Relaxed structures: amorphous SiO2/HfO2 with an oxide layer of 75% Ge and 25% Ho

Each slab has the added oxide between SiO2 below and HfO2 above. Learned potentials melted, quenched and relaxed it. DFT then relaxed only its middle, for up to 12 steps.

A slab (Ge6Hf24Ho2O111Si24), relaxed in r2SCAN:
167
Lattice="10.5 0 0 0 10.5 0 0 0 29" pbc="T T F"
O 6.88 1.986 5.282
O 9.453 3.037 5.271
O 0.9 5.006 5.375
O 8.8 5.603 5.496
O 7.811 8.13 5.517
O 8.746 0.333 5.655
O 3.539 5.602 5.673
O 6.226 5.941 5.775
O 4.389 0.881 5.934
Si 8.409 1.913 5.858
Si 9.922 4.499 5.891
O 1.839 7.519 5.886
O 4.967 3.49 5.981
Si 2.026 5.938 6.139
Si 7.684 6.596 6.118
Si 5.539 1.998 6.205
O 10.185 8.838 6.204
O 2.057 10.131 6.186
Si 4.941 5.082 6.291
Si 8.664 9.329 6.265
Si 1.22 8.806 6.628
Si 3.386 0.126 6.976
O 8.416 2.32 7.429
O 10.035 4.465 7.52
O 1.813 5.718 7.74
O 7.998 6.759 7.733
O 3.985 9.291 7.661
O 5.978 1.661 7.75
O 8.048 9.364 7.785
O 4.933 5.23 7.895
O 3.024 1.074 8.219
O 1.264 8.725 8.25
O 1.68 3.224 8.318
Si 0.859 4.606 8.434
O 5.887 7.891 8.444
Si 7.259 2.281 8.544
Si 7.469 8.053 8.585
Si 4.512 8.521 8.963
O 6.771 3.702 9.085
Si 2.747 2.377 9.154
Si 5.281 4.328 9.183
O 10.401 0.211 9.342
O 4.114 3.225 9.425
Si 0.926 9.454 9.645
O 7.809 1.306 9.688
O 3.748 7.341 9.849
O 0.506 4.97 9.96
O 7.884 7.974 10.12
O 4.765 9.69 10.082
Si 9.217 0.824 10.292
O 5.457 5.399 10.365
O 10.49 8.364 10.402
O 2.226 9.93 10.502
O 2.044 2.065 10.587
O 9.886 2.092 11.011
Si 4.452 6.461 11.047
Si 9.036 8.55 11.081
Si 3.714 10.167 11.23
O 8.799 10.136 11.329
Si 0.111 4.999 11.554
O 4.289 1.127 11.746
Si 0.857 2.235 11.684
O 9.038 4.919 11.816
O 3.446 5.613 12.043
O 5.525 7.258 11.973
O 6.044 3.591 12.131
O 0.72 6.353 12.227
O 0.918 3.739 12.262
O 8.959 7.694 12.45
O 3.705 9.207 12.517
Ho 7.164 5.395 12.606
O 0.899 1.083 12.836
Ge 5.244 2.222 12.764
O 0.632 8.952 12.981
Si 10.472 7.46 13.124
O 6.543 1.39 13.649
Ge 3.744 4.856 13.64
Hf 4.801 8.141 13.688
Si 0.254 10.357 13.688
O 4.048 3.084 13.861
O 9.141 10.449 14.027
O 5.19 5.899 14.067
O 6.436 9.101 14.153
Ge 7.378 0.019 14.355
O 10.382 7.038 14.643
O 7.631 6.406 14.704
O 2.579 5.153 14.856
O 6.875 3.98 15.015
O 3.322 7.845 15.04
O 3.739 0.296 15.176
O 0.889 10.311 15.179
Ge 6.311 5.57 15.63
O 7.593 0.592 15.992
O 9.714 2.01 16.047
Hf 2.67 9.541 16.144
Hf 7.606 2.637 16.225
O 9.49 4.612 16.164
Hf 9.201 6.698 16.177
Ho 3.711 2.068 16.372
O 8.922 8.639 16.52
O 4.853 5.35 16.603
Hf 2.979 6.242 16.555
Hf 9.74 10.375 16.681
Ge 0.032 3.391 16.757
O 1.799 3.344 16.945
O 5.728 2.442 16.977
O 7.222 6.216 17.136
O 0.978 6.6 17.19
O 3.571 8.024 17.448
O 0.954 9.748 17.541
O 3.209 0.328 17.708
O 7.797 3.344 18.118
O 9.135 0.71 18.437
O 10.348 3.231 18.524
O 9.325 6.648 18.54
O 3.759 2.887 18.63
O 3.17 5.674 18.591
Hf 5.7 3.184 18.875
Ge 0.542 6.758 18.921
Hf 1.93 3.465 19.079
Hf 7.413 6.564 19.053
Hf 2.049 10.136 19.186
Hf 4.188 7.313 19.268
O 6.159 7.995 19.434
Hf 8.784 2.241 19.469
O 1.442 1.552 19.724
O 6.678 1.732 19.747
O 6.264 5.039 19.66
O 0.958 5.205 19.728
O 0.852 8.311 19.672
O 3.313 8.806 19.962
O 10.058 3.272 21.345
O 10.057 6.776 21.346
O 10.059 10.277 21.35
O 4.809 3.277 21.354
O 4.809 6.777 21.353
O 4.81 10.28 21.353
O 2.089 3.279 21.541
O 7.338 3.28 21.547
O 2.088 6.777 21.545
O 2.09 10.276 21.544
O 7.339 10.282 21.548
O 7.338 6.781 21.553
Hf 0.974 1.527 21.826
Hf 6.223 1.53 21.837
Hf 0.976 5.026 21.828
Hf 6.226 5.029 21.838
Hf 0.976 8.527 21.829
Hf 6.227 8.531 21.836
Hf 3.56 3.277 22.936
Hf 8.814 3.277 22.934
Hf 3.562 6.776 22.937
Hf 8.816 6.777 22.937
Hf 3.562 10.277 22.936
Hf 8.813 10.279 22.936
O 4.859 1.527 23.313
O 10.111 1.528 23.306
O 4.86 5.028 23.312
O 10.112 5.025 23.302
O 4.86 8.527 23.309
O 10.112 8.522 23.305
O 2.417 1.53 23.352
O 7.668 1.53 23.361
O 2.417 5.027 23.358
O 7.67 5.028 23.363
O 2.417 8.528 23.359
O 7.67 8.533 23.363

A slab (Ge6Hf24Ho2O111Si24), relaxed in r2SCAN:
167
Lattice="10.5 0 0 0 10.5 0 0 0 30" pbc="T T F"
O 8.882 0.385 5.443
O 0.942 1.291 5.537
O 3.593 0.827 5.671
O 0.524 9.231 5.666
O 6.196 0.616 5.756
O 0.556 6.672 5.898
Si 10.387 0.167 6.023
O 7.774 2.646 6.236
O 2.601 3.229 6.179
Si 7.65 1.052 6.289
Si 2.325 1.642 6.28
O 9.667 4.363 6.395
O 2.803 8.039 6.402
Si 1.197 8.036 6.519
O 5.389 7.23 6.586
Si 4.857 0.524 6.654
O 7.023 5.058 6.659
Si 8.195 3.984 7.016
O 4.294 5.002 6.99
Si 0.125 5.529 6.964
Si 5.708 5.776 7.247
Si 4.173 8.086 7.263
Si 2.924 4.26 7.394
O 4.696 9.592 7.355
O 10.269 0.291 7.634
O 1.544 5.079 7.624
O 7.701 0.554 7.841
O 2.305 1.253 7.883
O 4.858 1.587 7.912
O 9.619 6.216 8.058
O 0.794 8.129 8.116
O 8.791 8.791 8.538
Si 8.999 10.402 8.544
O 8.339 3.732 8.612
Si 3.509 1.893 8.789
O 3.242 3.494 8.799
O 5.988 5.991 8.835
O 3.883 7.493 8.757
Si 9.894 7.629 8.794
Si 4.994 6.914 9.791
O 9.266 0.512 9.987
Si 8.608 3.825 10.194
O 3.561 1.318 10.274
O 9.97 7.217 10.366
O 5.731 8.198 10.483
O 10.207 3.715 10.596
O 8.091 5.287 10.697
O 7.78 2.567 10.884
O 4.229 6.038 10.906
Si 8.337 1.024 11.201
O 7.103 10.423 11.315
Si 8.848 6.579 11.359
O 1.789 5.144 11.497
Si 6.689 8.859 11.604
Si 0.894 3.832 11.716
O 7.927 7.84 11.726
Si 3.334 1.753 11.826
O 1.81 2.484 11.847
Si 2.995 6.158 11.963
O 2.49 7.717 11.966
O 4.56 2.61 12.377
O 9.199 1.171 12.498
O 3.138 0.403 12.692
O 9.418 5.975 12.733
O 5.99 8.861 13.082
O 0.136 3.753 13.2
Si 1.911 8.399 13.339
O 3.496 5.72 13.419
O 1.027 9.737 13.462
Ho 0.376 1.281 13.715
Ho 6.188 2.54 13.691
Si 9.487 4.775 13.816
O 1.069 7.136 13.917
O 8.113 3.974 14.117
O 7.507 0.55 14.41
O 3.188 8.732 14.356
Ge 3.157 0.109 14.482
Ge 6.208 9.871 14.46
O 4.931 0.542 14.633
O 5.441 4.313 14.645
O 2.419 1.869 14.739
Ge 4.016 5.301 15.025
O 10.013 5.483 15.197
Si 0.183 6.996 15.243
O 9.476 8.119 15.17
O 7.286 6.41 15.388
O 9.8 1.634 15.517
O 2.699 4.396 15.806
O 6.708 9.008 15.9
Ge 8.22 1.239 15.977
O 6.886 2.436 16.012
Hf 7.116 4.568 15.994
Ge 8.017 7.797 16.018
O 4.15 6.684 16.056
O 2.575 10.281 16.142
Ge 2.77 2.728 16.263
O 1.094 7.311 16.501
Hf 2.898 8.151 16.753
O 4.313 2.183 16.931
O 5.483 4.638 17.154
O 4.554 9.295 17.292
O 7.997 0.439 17.524
O 1.916 2.158 17.701
O 8.112 7.978 17.728
O 7.891 4.023 17.759
Hf 3.574 0.461 17.931
Hf 6.098 2.743 18.242
Hf 6.367 9.288 18.162
O 2.244 9.307 18.376
O 2.925 6.724 18.521
O 5.505 0.736 18.615
Hf 4.754 5.786 18.662
O 10.057 5.922 18.743
O 5.711 7.474 18.714
O 9.919 2.471 18.849
O 9.893 9.468 19.09
Hf 8.987 0.765 19.485
O 5.449 4.042 19.547
Hf 9.01 4.252 19.466
Hf 9.109 7.583 19.517
O 2.93 4.304 19.628
Hf 1.409 2.509 19.692
Hf 1.473 5.882 19.722
O 2.94 0.814 19.819
O 7.461 2.31 19.793
O 7.438 9.524 19.87
O 7.776 5.961 20
Hf 1.23 9.557 19.996
O 0.467 4.2 20.309
O 0.592 7.635 20.309
O 0.419 0.851 20.387
O 4.964 6.031 20.915
O 4.987 9.414 21.03
O 4.976 2.357 21.212
Hf 4.046 4.111 21.432
O 8.477 0.685 21.504
O 8.476 4.066 21.487
O 2.533 6.114 21.546
O 8.502 7.807 21.507
Hf 4.059 0.667 21.604
O 2.5 2.526 21.582
O 2.564 9.308 21.594
Hf 4.125 7.71 21.718
Hf 6.974 2.442 21.869
Hf 6.973 5.946 21.869
Hf 6.974 9.443 21.872
O 6.084 0.693 22.494
O 0.059 2.433 22.525
O 6.085 4.193 22.487
O 0.058 5.939 22.528
O 6.083 7.693 22.495
O 0.058 9.437 22.537
Hf 9.496 0.691 23.241
Hf 9.498 4.191 23.229
Hf 9.496 7.691 23.237
O 3.136 0.689 23.415
O 3.138 4.193 23.413
O 3.14 7.691 23.425
Hf 1.81 2.438 23.462
Hf 1.811 5.94 23.464
Hf 1.811 9.437 23.467
O 8.282 2.441 23.588
O 8.28 5.935 23.584
O 8.279 9.437 23.594
O 0.77 0.691 24.311
O 0.771 4.186 24.301
O 0.769 7.686 24.309

A slab (Ge6Hf24Ho2O111Si24), relaxed in r2SCAN:
167
Lattice="10.5 0 0 0 10.5 0 0 0 29" pbc="T T F"
O 8.595 2.858 5.128
O 0.786 3.398 5.304
O 10.207 0.818 5.393
O 5.875 2.416 5.45
O 2.65 5.409 5.467
O 3.262 2.797 5.603
Si 10.053 2.413 5.731
O 3.583 8.041 5.676
O 1.741 9.798 5.669
O 4.184 0.282 5.889
Si 7.246 3.088 6.029
Si 2.167 3.931 6.008
Si 4.482 1.883 6.134
O 9.866 8.601 6.087
O 5.073 6.066 6.241
Si 0.245 10.005 6.203
O 7.181 4.684 6.312
Si 3.532 6.531 6.28
O 7.477 7.368 6.278
Si 3.209 9.513 6.264
Si 6.567 6.095 6.815
Si 8.673 8.107 7.111
O 10.048 2.59 7.341
O 7.49 2.323 7.439
O 2.063 4.099 7.642
O 4.572 2.184 7.723
O 2.935 6.519 7.801
O 0.291 10.341 7.793
O 3.147 9.309 7.866
O 8.343 9.506 7.905
Si 8.811 2.454 8.361
O 6.499 6.269 8.436
O 8.938 7.068 8.38
Si 2.335 5.307 8.713
Si 9.527 10.202 8.803
Si 4.07 2.608 9.229
O 8.744 3.824 9.162
O 9.042 1.162 9.3
Si 3.457 10.075 9.296
Si 7.635 6.855 9.432
O 3.203 1.196 9.478
O 3.449 4.146 9.483
O 4.948 9.61 9.742
O 1.24 5.801 9.764
O 10.056 9.306 10
O 7.18 8.254 10.14
O 5.328 2.527 10.279
O 2.457 9.402 10.388
O 7.79 5.734 10.592
Si 8.499 4.274 10.682
O 6.863 0.413 10.823
Si 6.205 9.419 10.757
Si 0.52 5.796 11.25
Si 6.453 1.93 11.277
O 9.956 4.55 11.331
O 7.666 3.046 11.366
O 10.068 7.167 11.482
Si 9.967 8.786 11.502
Si 2.401 9.496 11.984
O 5.718 8.909 12.234
O 8.827 9.531 12.312
O 0.812 9.33 12.375
O 1.492 5.827 12.483
O 2.901 0.428 12.564
O 3.224 8.303 12.69
O 5.967 1.662 12.804
Si 4.742 8.158 13.287
O 5.114 6.593 13.483
O 1.058 1.768 13.798
Ho 9.797 10.432 13.937
Si 2.579 1.094 14.024
O 5.872 4.149 14.021
Ho 0.385 6.5 14.215
Ge 5.521 2.462 14.262
O 10.178 4.51 14.344
O 3.804 2.055 14.486
O 9.827 8.435 14.602
Si 5.245 5.493 14.678
Ge 0.081 2.943 14.8
O 4.67 8.807 14.789
O 9.113 1.887 14.886
O 2.309 10.37 15.057
O 3.782 4.916 15.223
O 2.205 7.066 15.39
O 6.453 1.985 15.688
O 8.281 10.074 15.826
O 6.012 6.112 15.948
Hf 3.118 8.806 15.979
O 1.006 2.916 16.242
Ge 8.058 1.284 16.3
Ge 2.931 5.787 16.443
O 10.283 6.869 16.41
Ge 9.578 8.593 16.356
O 0.16 9.914 16.847
O 3.816 6.998 17.391
O 9.211 1.859 17.635
O 1.818 5.101 17.614
O 3.829 9.396 17.714
O 6.962 1.119 17.889
O 7 4.478 17.928
O 4.443 4.545 17.99
Hf 5.793 6.21 17.951
O 9.073 8.112 18.029
O 4.415 1.36 18.132
Hf 0.476 3.013 18.118
O 9.811 4.713 18.19
O 6.33 8.209 18.189
O 1.454 8.294 18.181
O 1.356 1.124 18.348
Hf 0.279 6.535 18.35
Hf 5.716 2.935 18.404
Hf 5.642 10.085 18.415
Ge 0.723 9.962 18.575
Hf 8.408 1.228 19.522
O 2.012 3.161 19.496
Hf 8.319 4.607 19.531
Hf 3.126 8.169 19.459
Hf 3.015 1.283 19.574
Hf 3.143 4.847 19.556
O 7.115 6.282 19.634
Hf 7.96 8.104 19.639
O 7.168 2.847 19.837
O 1.912 6.452 19.77
O 7.22 10.025 19.817
O 9.854 10.113 19.766
O 4.498 6.519 19.907
O 2.039 9.916 19.905
O 9.752 2.856 19.979
O 4.495 3.026 20.048
O 9.608 6.551 20.02
O 4.533 9.939 20.05
O 8.612 1.229 21.645
O 3.358 4.727 21.649
O 8.607 4.729 21.646
O 8.61 8.221 21.649
O 3.362 1.224 21.651
O 3.36 8.227 21.652
O 0.637 1.222 21.847
O 5.889 1.224 21.838
O 5.885 4.724 21.839
O 5.887 8.224 21.84
O 0.635 4.724 21.852
O 0.637 8.217 21.85
Hf 4.771 2.973 22.13
Hf 10.023 2.973 22.133
Hf 4.771 6.474 22.129
Hf 10.021 6.471 22.139
Hf 4.771 9.974 22.133
Hf 10.024 9.971 22.132
Hf 2.108 1.221 23.237
Hf 7.358 1.224 23.229
Hf 2.109 4.721 23.238
Hf 7.355 4.723 23.23
Hf 2.109 8.22 23.239
Hf 7.356 8.222 23.231
O 3.402 2.973 23.603
O 8.65 2.976 23.602
O 3.405 6.474 23.606
O 8.65 6.473 23.61
O 3.402 9.976 23.609
O 8.65 9.976 23.599
O 0.96 2.972 23.663
O 6.208 2.973 23.656
O 0.962 6.471 23.67
O 6.209 6.474 23.655
O 0.96 9.97 23.662
O 6.21 9.974 23.657

A slab (Ge6Hf24Ho2O111Si24), relaxed in r2SCAN:
167
Lattice="10.5 0 0 0 10.5 0 0 0 29" pbc="T T F"
O 2.804 2.815 5.232
O 8.186 3.61 5.213
O 4.209 0.537 5.443
O 5.684 2.677 5.38
O 9.304 6.249 5.47
O 7.726 0.898 5.597
O 0.268 4.088 5.553
O 0.856 7.983 5.655
Si 4.201 2.12 5.805
Si 7.235 2.443 5.888
Si 9.264 4.665 5.887
O 8.827 8.846 5.896
O 6.186 9.282 5.876
O 3.549 8.567 5.963
Si 1.425 3.113 6.124
Si 9.853 7.605 6.206
Si 4.667 9.713 6.264
Si 7.643 9.903 6.289
O 0.707 1.694 6.518
Si 2.077 8.446 6.638
O 1.689 9.894 7.243
O 4.124 2.274 7.411
O 8.797 4.752 7.441
O 7.365 2.613 7.51
O 1.978 3.761 7.509
Si 0.971 0.713 7.8
O 10.065 7.369 7.832
O 2.145 7.383 7.871
O 4.688 10.034 7.852
O 7.71 10.076 7.9
Si 2.926 2.761 8.378
Si 7.881 3.848 8.428
O 10.11 0.345 8.563
O 1.993 1.491 8.808
Si 0.854 7.152 8.836
O 6.632 4.632 9.061
Si 8.649 10.337 9.164
Si 4.806 10.114 9.444
O 5.135 1.18 9.709
O 3.562 3.241 9.748
O 8.96 3.687 9.676
O 1.295 5.826 9.71
O 8.786 8.872 9.762
O 0.892 8.377 9.921
O 5.761 8.92 10.009
O 7.797 0.659 10.309
O 9.193 6.415 10.264
O 3.469 9.867 10.376
Si 6.278 4.888 10.635
Si 4.58 2.342 10.73
O 5.471 6.283 10.672
Si 9.12 4.863 10.811
Si 8.759 7.835 10.952
O 5.422 3.666 11.174
Si 5.813 7.783 11.198
Si 1.405 5.599 11.327
O 7.659 4.863 11.544
Si 0.866 8.441 11.537
O 3.263 1.658 11.742
O 0.02 4.759 11.658
O 7.361 7.682 11.688
Si 3.002 10.471 11.783
Si 7.223 0.868 11.852
O 2.746 4.88 11.94
O 9.834 8.37 12.041
O 5.658 1.478 12.062
O 1.523 7.055 12.07
O 1.551 9.82 12.061
O 8.351 1.952 12.321
O 4.955 8.14 12.479
O 7.22 10.149 12.893
O 3.826 10.352 13.214
Si 3.353 4.696 13.436
O 0.069 2.749 13.494
Ge 4.246 1.634 13.563
O 4.303 3.399 13.6
Ge 9.064 1.941 13.87
Ho 5.662 9.304 14.054
O 4.186 5.892 14.189
O 2.027 4.564 14.38
Ge 1.339 2.994 14.602
O 5.345 1.059 14.835
O 2.629 1.743 14.754
O 9.719 0.679 14.878
O 7.847 2.607 14.916
O 9.633 8.516 14.861
O 9.313 5.035 15.152
Ge 8.927 9.866 15.686
Ge 4.738 6.03 15.828
Hf 9.413 6.844 15.869
O 7.161 10.055 15.97
O 5.015 7.739 16.059
Hf 8.015 3.987 16.223
O 6.087 4.864 16.182
O 7.614 7.466 16.178
O 1.042 2.983 16.318
Hf 5.762 0.979 16.771
O 3.839 0.131 16.885
Hf 2.581 1.734 16.962
O 0.529 6.814 17.077
O 4.316 2.632 17.196
O 3.837 5.507 17.299
O 9.493 9.76 17.363
O 6.78 2.634 17.559
O 9.27 3.076 17.569
Hf 6.444 8.094 17.579
O 8.788 5.661 17.651
Ho 0.411 4.513 17.896
Hf 5.409 4.128 18.105
O 5.709 9.893 18.146
O 1.974 0.445 18.505
O 6.055 6.276 18.478
O 2.552 8.217 18.456
O 1.981 3.073 18.646
Ge 1.002 7.466 18.621
Hf 3.792 9.84 18.866
O 7.822 8.094 19.111
O 1.673 5.925 19.212
Hf 8.988 9.862 19.247
O 7.681 0.792 19.253
Hf 8.369 2.64 19.279
Hf 3.66 6.374 19.274
Hf 7.973 5.978 19.415
O 7.031 4.182 19.496
O 10.346 8.149 19.728
O 9.668 4.476 19.837
O 4.394 4.571 19.804
O 4.612 8.075 19.819
O 4.014 1.066 19.87
O 10.225 1.121 19.88
Hf 1.97 1.775 19.98
O 3.317 2.755 21.468
O 8.568 2.763 21.471
O 3.323 6.261 21.467
O 8.571 6.259 21.473
O 3.321 9.766 21.472
O 8.572 9.759 21.472
O 0.596 2.76 21.668
O 5.846 2.758 21.665
O 0.599 6.258 21.662
O 5.849 6.261 21.669
O 0.598 9.759 21.67
O 5.85 9.76 21.663
Hf 4.731 1.008 21.956
Hf 9.984 1.009 21.956
Hf 4.735 4.509 21.951
Hf 9.982 4.51 21.956
Hf 4.736 8.011 21.953
Hf 9.984 8.008 21.956
Hf 2.069 2.758 23.055
Hf 7.317 2.758 23.056
Hf 2.07 6.258 23.051
Hf 7.321 6.259 23.059
Hf 2.07 9.759 23.057
Hf 7.319 9.759 23.055
O 3.363 1.011 23.431
O 8.611 1.012 23.427
O 3.364 4.508 23.422
O 8.614 4.511 23.431
O 3.364 8.011 23.423
O 8.614 8.009 23.429
O 0.921 1.01 23.483
O 6.17 1.008 23.482
O 0.923 4.512 23.481
O 6.172 4.509 23.48
O 0.923 8.006 23.482
O 6.173 8.013 23.484

A slab (Ge6Hf24Ho2O111Si24), relaxed in r2SCAN:
167
Lattice="10.5 0 0 0 10.5 0 0 0 29" pbc="T T F"
O 7.322 1.73 5.186
O 6.641 9.567 5.266
O 9.236 10.458 5.295
O 0.609 8.67 5.411
O 7.77 4.581 5.504
O 7.495 7.1 5.452
Si 7.697 0.242 5.739
O 1.306 0.767 5.655
O 10.034 6.24 5.718
O 2.22 6.694 5.912
O 4.83 7.526 5.854
Si 0.179 10.134 5.95
Si 6.352 8.117 5.998
O 3.028 2.708 6.125
Si 7.357 3.101 6.093
Si 8.454 5.959 6.094
O 4.219 4.967 6.214
Si 0.727 7.261 6.212
Si 3.73 6.478 6.479
O 5.844 3.1 6.71
Si 1.938 1.7 6.827
Si 4.263 3.494 6.881
O 8.655 2.882 7.022
O 7.672 0.173 7.373
O 0.671 2.4 7.628
O 6.643 8.289 7.581
O 0.143 10.117 7.58
O 8.443 6.073 7.728
O 0.541 7.594 7.813
O 2.887 0.908 7.913
O 3.634 6.554 8.076
Si 9.725 2.888 8.209
Si 7.491 9.409 8.382
O 3.903 3.24 8.474
Si 0.024 8.908 8.661
O 10.012 4.357 8.844
O 8.919 8.767 8.816
Si 3.671 1.751 9.091
Si 9.177 5.716 9.135
O 5.12 1.103 9.341
O 9.053 2.039 9.454
O 5.385 5.526 9.625
Si 4.126 6.518 9.592
O 6.833 9.62 9.809
O 10.303 6.547 9.911
O 6.806 3.458 10.026
O 4.599 7.988 10.096
O 0.687 9.029 10.136
O 7.965 5.746 10.203
O 2.923 1.81 10.527
Si 6.591 4.991 10.52
Ge 5.991 0.354 10.629
Si 7.997 2.515 10.592
O 3.026 5.99 10.686
Ge 10.463 7.749 11.145
O 7.254 1.293 11.352
Si 4.809 8.432 11.646
O 8.703 3.429 11.726
O 4.937 10.046 11.752
Si 2.819 1.848 12.132
O 6.283 5.202 12.113
Si 2.67 6.52 12.184
O 9.194 7.938 12.233
O 1.086 6.877 12.282
O 6.147 7.794 12.304
O 3.5 7.903 12.42
O 1.778 3.031 12.647
O 1.835 0.69 12.831
O 4.276 1.91 12.876
Si 6.419 6.45 13.157
O 9.864 1.794 13.332
Si 8.953 3.156 13.282
O 3.059 5.509 13.397
Si 0.964 1.895 13.547
O 9.883 4.316 13.923
Ho 9.808 6.684 13.881
O 7.593 3.045 14.182
O 7.678 6.344 14.154
Ge 4.699 1.132 14.426
O 5.295 6.393 14.351
O 6.416 0.718 14.564
Si 3.724 6.109 14.779
O 3.575 10.384 14.852
O 1.248 2.146 15.147
O 10.404 8.275 15.063
O 2.928 7.431 15.153
Ge 7.492 1.823 15.481
O 4.179 2.16 15.82
O 0.78 5.7 15.799
Hf 10.446 3.957 15.888
O 9.164 2.015 16.099
O 4.042 5.215 16.084
Ho 6.634 5.731 16.224
Hf 1.274 7.696 16.228
Hf 2.489 0.784 16.335
O 8.684 4.725 16.465
O 2.134 9.422 16.921
O 6.708 1.817 17.025
O 5.187 7.179 17.734
O 1.026 1.185 17.831
Hf 4.91 2.279 17.814
O 5.813 4.288 17.848
O 7.721 6.649 17.812
O 3.919 0.435 17.899
O 2.624 7.085 17.949
O 0.114 3.709 17.961
O 10.399 7.584 17.998
O 9.037 10.374 17.957
O 3.169 3.475 18.066
Hf 9.419 1.793 18.179
Hf 3.891 5.398 18.172
Hf 3.893 8.816 18.219
Hf 8.961 5.164 18.517
Ge 9.312 8.861 18.729
O 8.142 3.255 18.967
Hf 1.597 3.474 19.528
Hf 6.475 7.206 19.456
Hf 1.58 0.334 19.641
Hf 1.312 7.158 19.574
O 7.918 8.528 19.636
O 2.494 8.985 19.643
O 5.488 2.445 19.746
Ge 6.494 3.953 19.723
O 2.382 5.359 19.653
O 5.085 8.725 19.821
O 5.091 5.429 19.936
O 10.35 5.669 19.913
O 10.471 1.895 19.969
O 7.564 5.411 19.976
O 0.044 9.116 19.987
O 2.631 1.9 20.077
O 1.105 0.249 21.639
O 6.354 0.249 21.629
O 1.103 3.747 21.636
O 6.352 3.752 21.629
O 6.353 7.249 21.627
O 1.105 7.253 21.635
O 3.826 0.253 21.822
O 9.079 0.25 21.829
O 3.822 3.75 21.821
O 9.077 3.751 21.829
O 3.827 7.251 21.829
O 9.075 7.253 21.823
Hf 4.942 2.002 22.108
Hf 10.194 2.001 22.121
Hf 4.94 5.5 22.11
Hf 10.19 5.503 22.114
Hf 4.943 9.002 22.108
Hf 10.194 9.001 22.119
Hf 2.361 0.25 23.22
Hf 7.606 0.249 23.215
Hf 2.356 3.749 23.218
Hf 7.603 3.75 23.215
Hf 7.603 7.25 23.214
Hf 2.356 7.25 23.219
O 1.062 2.002 23.596
O 3.506 2.001 23.638
O 6.31 2.003 23.582
O 8.751 2 23.642
O 1.058 5.504 23.587
O 3.501 5.496 23.639
O 6.306 5.501 23.586
O 8.748 5.503 23.638
O 1.064 8.999 23.594
O 3.507 9.004 23.638
O 6.31 9.001 23.583
O 8.752 8.998 23.642
